Relaxed surfaces of Y3Au4Ga7 (C2/m)

Miller indices refer to the conventional cell with roughly a = 16.1 Å, b = 4.4 Å, c = 9.8 Å, beta = 127.2°. A slab's termination, or an adsorbate's site, needn't be the most stable one. Unless it was free, the lattice is the bulk crystal's, which may come from another functional.

A (001) slab (8 Au, 14 Ga and 6 Y atoms), relaxed in r2SCAN:
28
Lattice="8.312 0 0 2.2294 8.3159 0 0 0 23.0144" pbc="T T F"
Ga 5.478 0.752 8.163
Au 8.086 0.043 8.587
Au 9.271 4.211 8.662
Ga 1.581 1.772 8.904
Ga 2.773 5.972 8.856
Ga 7.191 2.561 9.013
Y 4.136 3.273 9.142
Ga 8.312 6.648 9.119
Y 5.305 7.564 9.269
Ga 6.486 4.944 10.24
Ga 5.211 0.888 10.769
Au 3.927 5.635 11.226
Au 2.632 1.441 11.338
Y 10.493 8.277 11.463
Y 1.163 4.197 11.551
Au 6.795 2.717 11.676
Au 7.729 6.839 11.788
Ga 4.216 3.27 12.245
Ga 5.17 7.53 12.774
Y 6.352 4.909 13.745
Y 5.291 0.885 13.872
Ga 3.344 5.825 13.895
Ga 2.236 1.597 14.002
Ga 7.845 2.386 14.11
Ga 8.883 6.502 14.158
Au 1.34 4.115 14.428
Au 2.385 8.263 14.353
Ga 3.948 3.406 14.851

A (001) slab with H added as an adsorbate (8 Au, 14 Ga, 1 H and 6 Y atoms), relaxed in r2SCAN with the first 17 atoms held:
29
Lattice="8.312 0 0 2.2294 8.3159 0 0 0 23.0144" pbc="T T F"
Ga 5.478 0.752 6.913
Au 8.086 0.043 7.337
Au 9.271 4.211 7.412
Ga 2.773 5.972 7.606
Ga 1.581 1.772 7.654
Ga 7.191 2.561 7.763
Y 4.136 3.273 7.892
Ga 8.312 6.648 7.869
Y 5.305 7.564 8.019
Ga 6.486 4.944 8.99
Ga 5.211 0.888 9.519
Au 3.927 5.635 9.976
Au 2.632 1.441 10.088
Y 10.493 8.277 10.213
Y 1.163 4.197 10.301
Au 6.795 2.717 10.426
Au 7.729 6.839 10.538
Ga 4.229 3.272 11.058
Ga 5.205 7.513 11.562
Y 5.387 0.797 12.648
Y 6.477 4.904 12.554
Ga 9.095 6.418 12.714
Ga 2.392 1.562 12.779
Ga 7.949 2.333 12.823
Ga 3.571 5.738 12.788
Au 2.542 8.206 13.049
Au 1.487 4.038 13.158
Ga 4.109 3.319 13.7
H 7.784 6.821 13.72

A (001) slab with H added as an adsorbate (8 Au, 14 Ga, 1 H and 6 Y atoms), relaxed in r2SCAN with the first 17 atoms held:
29
Lattice="8.312 0 0 2.2294 8.3159 0 0 0 23.0144" pbc="T T F"
Ga 5.478 0.752 6.913
Au 8.086 0.043 7.337
Au 9.271 4.211 7.412
Ga 2.773 5.972 7.606
Ga 1.581 1.772 7.654
Ga 7.191 2.561 7.763
Y 4.136 3.273 7.892
Ga 8.312 6.648 7.869
Y 5.305 7.564 8.019
Ga 6.486 4.944 8.99
Ga 5.211 0.888 9.519
Au 3.927 5.635 9.976
Au 2.632 1.441 10.088
Y 10.493 8.277 10.213
Y 1.163 4.197 10.301
Au 6.795 2.717 10.426
Au 7.729 6.839 10.538
Ga 4.23 3.27 10.955
Ga 5.239 7.506 11.521
Y 6.342 4.847 12.535
Y 5.315 0.965 12.638
Ga 2.281 1.53 12.749
Ga 7.985 2.347 12.718
Ga 3.399 5.86 12.671
Ga 8.84 6.532 12.913
Au 2.366 8.238 13.13
Au 1.307 4.176 13.214
Ga 3.836 3.434 13.494
H 5.584 2.974 13.817
